Relaxed crystal structures

Sr3Lu4O9 (R3), relaxed in r2SCAN+rVV10:
{"group": "R3", "cell": {"a": 5.844, "c": 24.62}, "sites": [["Sr", "3a", 0, 0, 0], ["Sr", "3a", 0, 0, 0.1702], ["Sr", "3a", 0, 0, 0.6018], ["Lu", "3a", 0, 0, 0.3017], ["Lu", "3a", 0, 0, 0.4272], ["Lu", "3a", 0, 0, 0.7406], ["Lu", "3a", 0, 0, 0.8655], ["O", "9b", 0.0051, 0.5842, 0.5848], ["O", "9b", 0.0115, 0.4153, 0.0261], ["O", "9b", 0.0749, 0.7199, 0.4686]]}

Sr3Lu4O9 (R-3), relaxed in r2SCAN+rVV10:
{"group": "R-3", "cell": {"a": 5.852, "c": 24.646}, "sites": [["Sr", "3a", 0, 0, 0], ["Sr", "6c", 0, 0, 0.4141], ["Lu", "6c", 0, 0, 0.2803], ["Lu", "6c", 0, 0, 0.1562], ["O", "9e", 0.5, 0, 0], ["O", "18f", 0.0147, 0.412, 0.4454]]}

Ra3Lu4O9 (R-3), relaxed in r2SCAN+rVV10:
{"group": "R-3", "cell": {"a": 6.038, "c": 24.91}, "sites": [["Ra", "3a", 0, 0, 0], ["Ra", "6c", 0, 0, 0.421], ["Lu", "6c", 0, 0, 0.1575], ["Lu", "6c", 0, 0, 0.2819], ["O", "9e", 0.5, 0, 0], ["O", "18f", 0.0125, 0.4692, 0.4442]]}

Ca3Lu4O9 (R3), relaxed in r2SCAN+rVV10:
{"group": "R3", "cell": {"a": 5.688, "c": 24.414}, "sites": [["Ca", "3a", 0, 0, 0], ["Ca", "3a", 0, 0, 0.1752], ["Ca", "3a", 0, 0, 0.6136], ["Lu", "3a", 0, 0, 0.3046], ["Lu", "3a", 0, 0, 0.4317], ["Lu", "3a", 0, 0, 0.7441], ["Lu", "3a", 0, 0, 0.8693], ["O", "9b", 0.0083, 0.6176, 0.5892], ["O", "9b", 0.011, 0.3917, 0.0289], ["O", "9b", 0.0494, 0.6907, 0.4715]]}

Ba3Y4O9 (R-3), relaxed in r2SCAN+rVV10:
{"group": "R-3", "cell": {"a": 6.078, "c": 25.356}, "sites": [["Ba", "3a", 0, 0, 0], ["Ba", "6c", 0, 0, 0.4178], ["Y", "6c", 0, 0, 0.2812], ["Y", "6c", 0, 0, 0.1568], ["O", "9e", 0.5, 0, 0], ["O", "18f", 0.0148, 0.4326, 0.4451]]}

Ra3Y4O9 (R-3), relaxed in r2SCAN+rVV10:
{"group": "R-3", "cell": {"a": 6.141, "c": 25.457}, "sites": [["Ra", "3a", 0, 0, 0], ["Ra", "6c", 0, 0, 0.4197], ["Y", "6c", 0, 0, 0.2816], ["Y", "6c", 0, 0, 0.1572], ["O", "9e", 0.5, 0, 0], ["O", "18f", 0.014, 0.4513, 0.4446]]}
